Relaxed structures: AgCa on amorphous ZrO2

The learned potential PET-MAD made the oxide and the electrode by melting and quenching. DFT then relaxed the atoms toward forces of 0.1 eV/Å.

A periodic stack of oxide and electrode (Ag20Ca20O84Zr42), relaxed in r2SCAN:
166
Lattice="10.5 0 0 0 10.5 0 0 0 24.5625" pbc="T T T"
Zr 3.372 9.996 0.041
Zr 3.19 3.136 0.114
Zr 0.891 6.343 0.258
Zr 9.239 9.762 0.527
O 7.905 8.16 0.665
Zr 6.622 1.447 0.842
Zr 9.883 2.814 0.878
O 4.664 8.588 0.991
O 5.079 3.132 1.097
O 0.098 8.116 1.074
O 10.491 0.771 1.313
O 7.842 3.207 1.336
O 0.169 4.688 1.309
O 3.163 1.111 1.357
Zr 6.479 4.805 1.561
O 4.671 6.065 1.64
O 7.601 10.37 1.694
O 2.575 3.525 2.033
O 2.329 9.311 2.038
O 1.912 6.478 2.184
O 7.458 6.305 2.506
Zr 1.552 0.694 2.616
Zr 3.692 7.675 2.568
Zr 7.042 8.463 2.583
O 5.727 1.356 2.831
O 0.096 2.732 3.033
Zr 4.211 2.866 3.11
Zr 0.647 8.023 3.061
Zr 1.193 4.582 3.256
O 9.11 8.379 3.363
O 5.768 4.215 3.469
O 5.247 8.135 3.721
O 0.563 9.973 3.916
O 0.035 6.237 3.974
O 8.59 1.098 4.098
O 2.764 1.485 4.108
O 3.057 4.537 4.243
Zr 8.437 6.429 4.288
O 2.493 7.927 4.308
O 7.206 9.641 4.418
Zr 6.566 1.056 4.658
O 8.404 4.364 4.703
Zr 9.55 2.685 4.954
O 4.927 2.479 5.106
Zr 9.277 9.794 5.087
O 0.765 3.868 5.284
Zr 6.287 4.199 5.454
Zr 6.286 8.205 5.577
O 6.754 6.183 5.691
Zr 3.52 1.149 5.938
O 5.252 0.024 5.959
O 7.382 2.475 5.985
Zr 2.638 4.43 6.185
Zr 2.478 8.076 6.249
O 9.907 1.156 6.335
O 0.436 8.622 6.372
O 4.631 4.689 6.602
O 1.917 6.195 6.848
O 4.475 7.841 6.822
O 2.736 10.067 6.946
O 2.717 2.569 7.144
Ca 10.206 6.697 7.359
Ag 7.995 8.939 7.843
Ca 0.606 10.424 7.794
Ca 8.077 1.63 7.915
Ca 5.316 6.126 8.135
Ca 4.837 9.651 8.187
Ca 2.686 2.544 9.405
Ag 7.436 4.238 9.54
Ag 8.212 6.962 9.742
Ag 5.642 1.581 10.193
Ag 9.877 2.195 10.333
Ag 10.048 4.914 10.357
Ag 3.44 6.722 10.62
Ag 1.022 0.098 10.735
Ag 4.85 4.218 10.837
Ca 8.039 9.941 10.844
Ca 0.495 7.707 11.31
Ca 3.753 9.748 11.787
Ca 6.208 6.758 12.035
Ca 7.545 3.12 12.386
Ca 1.771 4.375 12.503
Ag 4.447 2.126 12.817
Ag 9.28 5.772 13.012
Ag 3.062 7.001 13.44
Ca 10.358 0.658 13.505
Ag 8.308 8.313 13.686
Ag 6.503 0 13.808
Ag 4.837 4.697 13.859
Ag 3.757 10.496 14.626
Ag 2.211 2.322 14.717
Ag 10.367 4.02 14.989
Ag 8.194 1.892 15.08
Ca 0.459 7.51 15.256
Ca 5.057 7.886 15.571
Ca 7.531 5.113 15.803
Ag 1.361 10.347 15.89
Ca 5.36 2.144 16.107
Ca 2.809 5.02 16.259
Ca 8.393 9.218 16.722
Ca 10.035 1.911 17.454
O 6.346 3.844 17.492
O 4.613 6.625 17.533
O 10.272 7.929 17.565
O 3.198 3.447 17.71
O 8.213 5.834 18.004
O 1.798 6.064 18.008
O 5.155 1.332 18.303
Zr 10.307 5.969 18.394
O 6.785 9.013 18.362
Zr 6.454 6.968 18.494
O 7.988 1.993 18.619
O 10.179 3.856 18.641
Zr 0.617 9.531 18.583
O 1.345 1.111 18.799
O 2.741 9.111 18.786
Zr 4.846 3.591 18.907
Zr 7.987 3.947 19.045
Zr 3.193 7.155 19
O 9.133 10.067 19.099
Zr 6.879 0.436 19.211
Zr 3.467 0.597 19.244
Zr 1.909 3.063 19.474
O 6.295 5.101 19.809
O 5.032 7.577 19.892
O 3.339 4.597 20.039
O 9.974 6.102 20.312
O 5.145 0.022 20.629
O 5.641 2.795 20.659
O 0.59 9.108 20.739
O 2.584 7.078 20.915
O 2.826 1.52 20.992
O 8.453 3.626 21.024
O 7.6 0.652 21.157
Zr 9.147 9.719 21.169
O 7.483 8.456 21.352
O 1.183 3.715 21.515
Zr 5.396 8.596 21.52
O 10.078 0.993 21.862
Zr 2.726 5.166 21.946
Zr 6.074 4.589 21.97
Zr 9.743 5.108 22.095
O 7.731 5.787 22.088
Zr 4.907 1.597 22.23
O 4.634 6.077 22.206
Zr 1.771 8.374 22.316
Zr 8.393 2.118 22.418
O 3.664 9.218 22.449
Zr 1.401 1.561 22.533
O 4.106 3.568 22.665
O 1.047 6.296 22.662
O 6.53 2.715 23.074
O 9.305 9.001 23.158
Zr 7.889 7.429 23.344
O 9.482 3.508 23.446
O 5.906 7.973 23.369
O 1.469 10.142 23.449
O 3.29 1.376 23.469
O 9.489 6.218 23.863
O 5.467 0.467 24.028
O 2.796 5.159 24.172
O 6.238 5.433 24.207
O 2.562 7.75 24.219
O 8.486 1.146 24.276
O 1.216 2.603 24.265
Zr 4.529 6.732 24.282

A periodic stack of oxide and electrode (Ag20Ca20O84Zr42), relaxed in r2SCAN:
166
Lattice="10.5 0 0 0 10.5 0 0 0 24.9479" pbc="T T T"
O 5.572 10.349 0.048
Zr 6.715 5.821 0.061
O 5.637 7.632 0.07
O 8.054 10.177 0.086
Zr 1.763 3.406 0.292
O 2.75 1.609 0.463
Zr 9.188 3.438 0.651
O 0.294 4.978 0.795
O 3.046 6.951 1.051
O 0.134 7.611 1.201
Zr 9.042 9.048 1.425
O 5.492 1.851 1.628
O 7.952 2.139 1.583
O 0.265 2.467 1.561
O 8.274 5.098 1.595
Zr 2.042 8.778 1.653
O 3.147 3.921 1.767
O 5.638 5.542 1.781
O 0.412 10.042 1.894
Zr 3.637 1.848 2.439
O 3.334 10.243 2.482
Zr 3.759 5.816 2.55
Zr 10.065 6.061 2.639
O 8.187 7.549 2.695
O 8.635 10.191 3.051
Zr 10.478 1.071 3.243
Zr 6.861 1.679 3.317
O 1.427 5.528 3.404
Zr 7.008 5.651 3.416
O 2.741 7.888 3.427
O 6.106 10.131 3.492
O 6.533 3.686 3.594
O 5.333 7.197 3.748
O 1.876 2.117 3.778
O 8.928 2.081 4.015
O 4.736 1.866 4.086
O 9.044 5.073 4.093
Zr 4.381 9.18 4.096
Zr 7.484 8.811 4.289
O 3.736 4.786 4.366
O 10.267 7.429 4.369
Zr 1.794 4.046 4.847
O 0.433 0.185 5.093
Zr 1.674 7.31 5.132
Zr 5.279 3.546 5.265
O 7.477 6.858 5.268
O 3.248 10.143 5.427
O 6.867 2.136 5.659
O 5.708 8.866 5.739
O 0.478 2.839 5.845
O 8.341 9.667 5.796
Zr 9.312 6.138 5.935
Zr 5.452 6.591 5.942
Zr 2.105 1.203 5.955
Zr 8.929 2.654 5.994
O 3.538 7.169 5.951
O 3.14 3.067 6.137
O 0.97 5.611 6.095
O 1.351 8.481 6.718
Zr 10.101 9.665 6.797
O 8.593 4.466 6.894
Ca 6.742 0.282 6.982
O 5.422 4.751 6.969
O 9.522 7.595 7.242
O 8.977 1.196 7.316
Ca 3.621 8.921 7.362
Ca 3.674 3.852 8.215
Ca 0.797 7.067 8.541
Ca 7.115 4.804 8.614
Ag 1.54 0.374 8.72
Ag 4.252 0.884 8.835
Ca 9.435 1.568 9.459
Ag 4.745 6.742 9.792
Ag 6.311 2.045 10.033
Ag 9.412 9.054 10.219
Ag 3.053 9.061 10.43
Ag 10.072 4.986 10.526
Ag 2.587 2.285 10.593
Ca 6.153 9.442 10.609
Ag 2.374 5.184 10.659
Ag 0.923 0.168 11.456
Ag 8.113 3.309 11.582
Ca 7.986 6.583 12.009
Ca 4.892 4.096 12.134
Ca 1.051 7.552 12.198
Ag 4.166 7.503 12.525
Ca 0.811 3.297 12.726
Ag 6.27 1.33 12.839
Ca 8.904 10.418 13.128
Ca 3.332 0.261 13.282
Ag 6.223 8.879 13.74
Ag 6.046 6.033 14.241
Ag 2.797 5.702 14.313
Ag 10.461 5.826 14.487
Ca 8.145 3.493 14.584
Ag 0.368 1.058 15.115
Ag 4.357 7.653 15.72
Ca 8.264 7.699 15.811
Ca 1.583 8.476 15.788
Ca 5.722 0.271 15.98
Ca 1.497 3.6 16.314
Ag 2.83 0.774 16.507
Ca 4.956 4.392 16.512
O 5.72 9.349 17.686
O 0.591 5.014 17.849
O 8.864 8.56 17.807
Ca 9.217 1.372 17.875
O 3.168 4.09 17.909
O 1.695 8.001 18.065
O 5.638 3.32 18.372
Zr 2.398 5.914 18.382
Zr 3.872 8.958 18.478
O 8.543 3.489 18.695
Zr 3.877 2.331 18.947
Zr 7.211 8.962 18.973
Zr 0.035 8.696 19.116
O 4.003 7.006 19.235
O 0.095 0.216 19.274
O 7.675 0.45 19.318
Zr 9.996 4.657 19.488
O 3.51 0.168 19.653
O 7.009 7.012 19.726
O 10.156 6.753 19.95
Zr 6.852 3.449 19.966
O 1.867 5.338 20.296
O 5.383 8.976 20.276
O 2.536 2.56 20.442
O 5.339 1.974 20.532
O 8.752 8.902 20.509
Zr 1.518 0.596 20.841
O 10.457 3.199 20.798
O 1.325 8.863 20.781
O 8.308 4.909 20.938
Zr 5.244 6.869 20.924
Zr 8.575 0.41 21.216
O 5.545 4.735 21.174
Zr 8.48 6.971 21.315
Zr 4.934 0.153 21.386
O 7.893 2.37 21.381
Zr 1.337 6.971 21.69
Zr 1.673 3.807 21.871
O 3.463 7.022 21.934
O 10.362 0.669 21.978
O 3.047 0.451 22.274
O 0.139 5.308 22.322
O 6.974 10.324 22.299
O 6.781 7.315 22.399
Zr 9.184 3.582 22.489
O 9.855 7.682 22.629
Zr 5.009 3.793 23.002
O 4.715 9.123 23.009
O 5.163 1.719 23.323
O 3.022 3.7 23.45
O 0.432 3.191 23.673
O 1.65 6.934 23.728
O 4.9 5.65 23.804
O 8.621 5.048 23.936
Zr 6.733 8.93 23.937
O 8.497 2.328 23.998
Zr 3.737 7.414 23.998
Zr 3.765 0.322 24.204
Zr 10.15 6.511 24.271
O 6.363 3.732 24.483
O 2.724 9.196 24.795
Zr 6.742 1.556 24.909
O 8.259 7.525 24.858

A periodic stack of oxide and electrode (Ag20Ca20O84Zr42), relaxed in r2SCAN:
166
Lattice="10.5 0 0 0 10.5 0 0 0 24.6272" pbc="T T T"
O 5.967 2.49 0.008
O 7.782 7.454 0.039
Zr 4.308 4.183 0.161
O 9.787 3.626 0.278
O 6.118 5.283 0.436
Zr 7.847 9.447 0.499
O 1.903 8.261 0.574
O 1.149 0.855 0.805
O 3.261 5.72 1.011
O 8.911 0.633 1.123
O 9.866 8.902 1.246
O 3.544 10.305 1.165
O 6.352 0.248 1.458
O 1.546 3.369 1.73
Zr 6.373 6.807 1.723
O 7.887 3.019 1.803
O 8.53 5.721 1.801
O 0.651 5.921 1.844
O 4.986 8.23 1.869
Zr 2.988 1.667 2.062
O 4.23 3.556 2.192
Zr 2.867 8.674 2.246
Zr 10.456 0.106 2.437
Zr 9.781 3.901 2.438
O 7.562 8.458 2.419
Zr 6.047 2.209 2.497
Zr 9.739 7.331 2.471
Zr 2.511 4.911 2.837
O 2.012 0.008 3.145
O 10.295 2.025 3.321
O 2.937 6.891 3.333
O 0.806 8.432 3.322
Zr 5.926 9.672 3.253
O 4.607 0.83 3.414
O 6.192 6.205 3.599
O 7.176 0.791 3.868
O 0.729 4.475 4.1
O 2.737 2.339 4.213
O 8.639 4.264 4.173
O 4.165 8.943 4.231
O 9.611 10.064 4.235
O 5.815 3.145 4.418
O 9.124 7.117 4.543
Zr 3.217 0.186 4.902
O 3.383 5.006 4.874
Zr 0.836 2.499 5.133
O 6.791 8.998 5.112
Zr 6.95 6.951 5.185
Zr 3.316 7.117 5.284
Zr 0.43 8.839 5.383
Zr 9.995 5.461 5.525
Zr 8.098 10.482 5.481
Zr 7.393 3.462 5.598
O 1.183 0.559 5.746
Zr 4.001 3.266 5.724
O 1.103 6.826 5.654
O 2.451 8.975 6.042
O 5.149 6.84 6.191
O 9.915 3.459 6.284
O 7.719 5.443 6.335
O 4.1 1.166 6.436
O 7.616 1.645 6.528
O 2.136 3.14 6.655
O 9.43 9.29 6.691
O 5.617 3.636 6.956
Ca 2.307 0.237 7.83
Ca 5.903 5.595 8.01
Ca 5.968 1.672 8.151
Ca 0.551 3.592 8.225
Ag 0.536 6.564 8.355
Ca 9.356 9.029 8.887
Ag 2.724 7.836 9.574
Ag 8.541 5.946 9.845
Ag 4.155 10.293 10.078
Ag 0.51 1.383 10.176
Ag 8.822 3.055 10.62
Ag 6.384 4.215 10.737
Ag 4.102 5.776 10.754
Ca 6.184 8.254 10.797
Ca 3.378 2.629 11.111
Ca 0.832 5.717 11.264
Ag 8.977 0.185 11.59
Ca 1.402 9.461 11.729
Ag 9.071 7.933 12.022
Ca 6.659 1.66 12.738
Ag 4.205 10.309 12.78
Ag 4.929 4.418 13.15
Ca 0.198 2.351 13.336
Ca 7.874 5.55 13.456
Ca 3.818 7.288 13.709
Ag 6.591 8.759 13.752
Ag 0.386 6.836 14.022
Ag 2.25 4.613 14.057
Ag 3.599 2.158 14.24
Ca 9.347 9.555 14.626
Ag 1.883 10.487 14.659
Ag 8.326 2.779 15.189
Ag 4.688 10.104 15.433
Ca 5.574 3.85 16.214
Ag 10.388 1.456 16.42
Ca 0.128 4.663 16.505
Ca 6.206 7.553 16.737
Ca 1.807 8.228 16.725
Ca 2.647 1.659 17.439
O 1.659 6.092 17.667
O 4.173 7.66 17.915
O 3.963 3.777 17.98
O 6.865 3.254 18.112
O 2.449 9.898 18.09
O 4.762 1.125 18.21
O 10.424 8.357 18.309
Zr 3.55 5.782 18.376
Ca 7.848 1.114 18.469
O 6.613 9.233 18.491
Zr 4.498 9.625 18.527
O 9.804 4.606 18.891
Zr 7.771 4.979 18.945
Zr 5.22 2.756 19.279
Zr 0.32 6.507 19.273
Zr 8.353 8.328 19.332
Zr 0.905 9.849 19.458
O 9.342 10.263 19.61
O 1.731 1.401 19.684
O 6.993 6.685 19.841
Zr 0.467 3.083 19.962
O 1.804 8.028 20.095
O 1.475 4.932 20.318
O 4.115 5.697 20.322
O 6.4 1.377 20.467
O 4 9.934 20.533
O 9.316 2.232 20.558
O 6.485 4.148 20.571
O 9.646 7.361 20.749
O 3.942 2.87 20.896
O 7.767 9.233 21.31
Zr 5.931 6.109 21.462
O 0.739 10.377 21.55
Zr 9.144 0.511 21.675
Zr 2.728 1.112 21.653
Zr 2.914 4.529 21.745
O 5.103 7.967 21.751
Zr 2.939 8.221 21.757
Zr 5.921 9.943 21.792
O 1.538 2.844 21.935
Zr 6.206 2.736 22.192
O 4.792 1.129 22.527
O 7.659 6.245 22.504
O 4.913 4.455 22.745
O 2.966 6.461 22.706
Zr 9.28 7.634 22.667
O 7.492 1.134 22.808
O 0.933 7.993 22.872
O 2.919 9.835 22.973
O 7.752 3.7 23.175
O 10.058 1.472 23.372
O 9.274 9.524 23.404
O 2.205 4.433 23.745
O 10.052 6.096 23.813
O 6.148 9.619 23.773
Zr 0.946 10.011 23.778
Zr 1.165 2.624 24.168
Zr 8.203 5.298 24.343
Zr 1.562 6.44 24.353
Zr 4.87 0.644 24.599
Zr 8.31 2.182 24.555
O 3.322 2.265 24.566

A periodic stack of oxide and electrode (Ag20Ca20O84Zr42), relaxed in r2SCAN:
166
Lattice="10.5 0 0 0 10.5 0 0 0 25.0388" pbc="T T T"
Zr 0.229 7.348 0.017
Zr 7.228 8.758 0.128
Zr 3.467 9.519 0.061
O 6.07 3.999 0.17
Zr 7.753 5.365 0.21
O 2.261 5.954 0.217
O 8.019 0.129 0.291
O 8.639 3.22 0.316
Zr 6.898 2.016 0.412
Zr 4.319 5.893 0.589
O 10.423 1.404 1.041
O 8.485 7.316 1.169
O 0.619 3.857 1.339
O 3.859 7.888 1.329
O 2.63 0.209 1.398
O 10.494 9.185 1.43
O 5.347 1.512 1.709
O 3.551 4.242 1.766
O 0.492 6.691 2.008
O 6.207 9.098 1.974
O 8.162 4.751 2.198
O 5.63 6.158 2.188
O 7.761 1.867 2.355
Zr 9.429 3.039 2.353
Zr 0.992 0.274 2.51
Zr 1.732 5.123 2.463
Zr 4.047 2.494 2.886
Zr 9.625 7.909 3.017
Zr 6.778 0.232 3.147
Zr 4.828 7.906 3.16
O 8.566 9.653 3.443
O 2.325 1.592 3.614
Zr 6.797 5.254 3.575
O 10.249 1.573 3.67
O 3.031 6.564 3.707
O 0.022 4.22 3.796
O 5.36 3.783 3.928
O 8.117 6.846 4.118
O 0.566 9.394 4.121
O 2.597 4.037 4.214
O 3.469 9.107 4.186
O 5.166 1.217 4.287
O 6.039 9.154 4.478
O 0.179 6.892 4.712
O 5.56 6.514 4.846
O 7.711 1.127 4.946
O 7.865 4.066 4.926
Zr 1.094 2.721 4.955
Zr 1.984 7.976 5.033
Zr 9.397 0.074 5.2
Zr 3.922 5.126 5.32
Zr 9.473 5.356 5.403
Zr 6.392 2.607 5.611
Zr 4.595 10.17 5.728
Zr 7.097 7.821 5.864
O 0.147 1.308 6.178
O 2.953 6.545 6.432
O 8.354 9.295 6.408
O 5.068 3.91 6.499
O 0.193 4.157 6.459
O 8.232 6.328 6.716
O 5.553 1.11 6.859
O 5.568 8.781 6.944
Ag 2.2 10.068 7.376
Ca 1.516 5.414 7.787
Ca 4.122 2.477 8.001
Ca 0.064 2.298 8.133
Ca 3.965 7.83 8.218
Ca 6.969 10.213 8.207
Ag 7.556 2.669 8.833
Ca 8.147 5.619 8.792
Ag 2.788 4.131 10.18
Ag 0.101 4.505 10.37
Ag 6.508 7.46 10.414
Ca 0.39 7.888 10.55
Ag 5.833 1.404 10.571
Ag 4.638 9.428 10.9
Ca 2.366 1.028 11.089
Ag 3.681 6.752 11.154
Ca 5.653 4.434 11.458
Ca 8.834 2.181 11.708
Ag 8.689 5.537 11.96
Ag 0.262 9.893 12.782
Ca 1.945 4.663 13.067
Ca 5.647 0.68 13.439
Ca 7.556 7.854 13.395
Ca 2.951 8.614 13.564
Ag 4.628 6.146 13.984
Ag 0.075 7.296 13.969
Ag 8.536 0.138 14.118
Ag 0.272 1.946 14.181
Ag 7.1 4.652 14.204
Ag 2.84 1.167 14.46
Ag 9.813 4.604 14.573
Ag 4.603 3.417 14.809
Ag 5.409 8.544 15.432
Ca 8.226 2.382 15.953
Ca 0.395 9.836 16.114
Ca 1.689 3.363 16.525
Ag 7.884 9.291 16.466
Ca 5.782 5.544 16.883
Ca 4.857 1.106 16.988
Ca 9.458 6.34 17.03
O 7.208 2.14 17.936
O 0.897 9.967 18.253
O 0.607 2.855 18.415
O 7.749 5.559 18.445
O 5.4 7.044 18.526
O 3.237 1.351 18.697
O 5.596 10.387 18.736
O 0.34 6.287 18.946
O 5.221 4.137 18.953
Zr 7.551 0.408 19.129
O 2.987 8.095 19.197
Zr 7.248 3.621 19.326
O 2.683 4.708 19.293
Zr 0.919 8.248 19.448
Zr 0.896 1.086 19.458
Zr 7.141 7.084 19.623
Zr 3.951 6.319 19.719
Zr 0.623 4.436 19.759
O 7.99 8.876 19.832
Zr 3.932 10.025 19.8
Zr 3.806 2.976 19.914
O 9.508 0.895 20.088
O 9.074 4.028 20.437
O 2.007 10.138 20.686
O 1.79 2.481 20.798
O 5.672 6.363 20.977
O 4.293 1.226 21.108
O 7.077 0.282 21.243
O 6.556 3.242 21.216
O 0.061 8.61 21.275
O 8.357 6.838 21.364
O 4.681 9.071 21.448
O 3.091 6.806 21.532
Zr 8.346 1.973 21.659
O 0.769 5.026 21.657
O 3.819 3.842 21.767
Zr 8.625 9.07 21.83
Zr 9.234 5.253 22.289
Zr 2.083 8.666 22.333
Zr 5.463 0.294 22.671
Zr 2.651 1.919 22.676
Zr 5.288 7.355 22.735
O 9.22 0.287 22.751
O 9.538 3.222 22.848
Zr 5.618 3.724 22.98
Zr 2.359 5.486 23.038
O 6.809 8.781 22.975
O 7.376 4.976 23.196
O 1.024 7 23.172
O 3.209 10.426 23.164
O 6.922 1.869 23.382
O 4.491 2.089 23.612
O 4.453 5.436 23.587
O 0.942 1.299 23.704
O 1.951 3.611 23.724
O 3.62 7.894 23.719
O 9.199 8.508 24.03
O 1.318 9.133 24.332
O 9.671 5.575 24.37
Zr 0.154 3.006 24.523
O 5.383 10.02 24.616
Zr 10.088 10.395 24.574
O 6.185 6.914 24.721

A periodic stack of oxide and electrode (Ag20Ca20O84Zr42), relaxed in r2SCAN:
166
Lattice="10.5 0 0 0 10.5 0 0 0 24.6481" pbc="T T T"
Zr 2.007 2.653 0.122
Zr 2.133 8.121 0.165
Zr 9.833 0.25 0.319
O 0.479 9.207 0.303
Zr 7.556 3.346 0.513
Zr 9.781 5.754 0.509
O 6.08 10.14 0.486
O 3.431 4.242 0.678
O 3.632 1.434 0.907
O 0.708 4.135 1.072
O 1.006 6.645 1.106
O 3.605 6.725 1.101
O 6.152 7.372 1.131
O 6.085 2.043 1.283
O 0.863 1.321 1.477
O 8.727 1.797 1.459
O 5.945 4.619 1.495
O 3.106 9.29 1.521
O 8.639 4.539 1.825
O 8.758 9.767 1.955
Zr 7.073 0.407 2.121
Zr 4.48 3.082 2.08
O 9.035 6.993 2.063
Zr 2.19 5.263 2.183
Zr 4.544 8.035 2.465
Zr 2.508 0.518 2.568
Zr 10.455 2.856 2.686
Zr 7.301 6.012 2.769
O 5.843 9.547 3.048
Zr 9.494 8.489 3.447
O 4.059 1.637 3.508
O 3.615 4.344 3.527
O 5.411 6.601 3.594
O 2.813 6.936 3.607
O 0.652 4.564 3.655
O 0.806 9.766 3.706
O 6.713 1.3 3.943
O 1.614 1.928 3.971
O 3.415 9.612 4.07
O 7.333 4.633 4.235
O 9.559 1.902 4.312
O 7.927 7.355 4.26
Zr 5.088 0.17 4.729
O 0.269 7.262 4.783
O 8.654 9.66 4.932
Zr 1.993 8.444 5.028
Zr 4.131 5.948 5.07
Zr 3.143 2.912 5.203
Zr 0.621 0.934 5.509
Zr 8.063 1.102 5.476
Zr 0.343 5.392 5.524
O 4.867 4.109 5.832
O 2.331 4.831 5.9
Zr 7.067 8.337 5.856
O 4.167 1.392 6.089
Zr 6.87 4.544 6.115
O 3.359 7.458 6.189
O 6.503 10.368 6.227
O 5.972 6.53 6.268
O 1.321 9.771 6.404
O 1.589 2.411 6.51
O 9.182 4.823 6.5
O 7.273 2.572 6.664
O 9.619 1.011 6.918
Ca 5.611 1.308 7.807
Ca 9.074 2.864 8.118
Ca 4.537 7.316 8.14
Ca 2.207 3.934 8.23
Ca 8.86 6.397 8.275
Ca 0.013 9.716 8.266
Ag 7.195 8.844 8.793
Ag 1.178 6.649 9.181
Ag 6.561 4.678 9.278
Ag 2.512 0.952 9.807
Ag 4.481 3.005 9.965
Ag 7.028 2.292 10.59
Ag 2.158 8.792 10.639
Ag 4.036 5.639 10.689
Ag 8.22 10.367 10.776
Ag 6.62 6.951 10.866
Ag 9.753 7.917 10.991
Ca 5.11 10.065 11.037
Ca 8.858 4.715 11.574
Ca 0.253 0.355 12.159
Ca 3.222 2.432 12.448
Ca 1.591 6.16 12.498
Ag 4.554 7.63 12.661
Ca 7.597 8.408 13.368
Ca 7.459 1.716 13.45
Ag 2.45 9.156 13.49
Ag 0.254 3.216 13.76
Ca 5.672 5.144 13.879
Ag 10.467 8.212 14.163
Ag 4.882 10.259 14.151
Ag 9.142 5.717 14.52
Ag 2.641 4.199 14.724
Ag 4.926 2.406 15.014
Ag 9.357 0.073 15.191
Ca 2.073 0.851 15.573
Ca 1.607 6.898 16.359
Ca 9.104 3.21 16.518
Ca 6.576 0.528 16.805
Ca 8.57 7.752 16.939
Ca 3.778 3.776 17.48
O 2.683 0.797 17.729
O 7.906 1.86 17.982
O 2.032 5.25 18.064
O 10.387 7.187 18.094
O 2.525 8.063 18.109
O 10.494 2.939 18.523
O 4.795 5.435 18.5
O 8.531 4.646 18.645
O 7.139 7.275 18.62
O 5.284 10.268 18.621
Zr 3.286 9.7 18.931
Zr 0.183 5.298 18.954
Zr 1.564 1.839 19.128
Zr 6.661 5.423 19.164
Zr 3.194 6.497 19.343
O 3.444 2.71 19.574
Zr 8.536 2.723 19.565
Zr 6.668 8.907 19.721
O 8.933 9.258 19.689
O 1.299 10.335 19.654
Zr 0.291 8.411 19.763
Zr 5.31 1.475 19.917
O 6.497 3.27 19.977
O 4.669 8.073 20.038
O 6.967 0.414 20.529
O 3.6 0.015 20.803
O 0.493 4.408 20.753
O 9.921 6.844 20.83
O 2.203 7.965 20.841
O 3.094 5.28 20.959
O 6.631 5.766 21.104
O 9.359 1.657 21.151
O 1.514 2.08 21.16
O 8.499 4.117 21.58
Zr 8.708 10.204 21.585
Zr 3.188 3.342 21.7
O 7.531 8.35 21.744
O 5 2.209 21.776
Zr 1.326 6.089 21.792
O 0.108 9.536 21.816
Zr 1.722 0.239 22.047
Zr 6.441 3.779 22.136
Zr 4.003 8.383 22.078
Zr 8.406 6.371 22.164
Zr 10.238 3.226 22.376
O 5.403 9.843 22.773
O 4.622 4.415 22.929
O 1.683 3.95 23.04
O 10.241 5.771 23.119
O 3.108 1.719 23.192
O 2.671 6.973 23.185
O 5.319 7.308 23.262
O 2.771 9.525 23.292
O 0.466 1.389 23.514
O 6.776 2.236 23.497
O 8.388 10.146 23.633
Zr 5.079 1.031 23.839
O 7.001 4.953 23.779
O 8.361 7.19 24.024
Zr 6.809 8.581 23.999
O 9.293 3.573 24.106
Zr 5.001 5.675 24.53
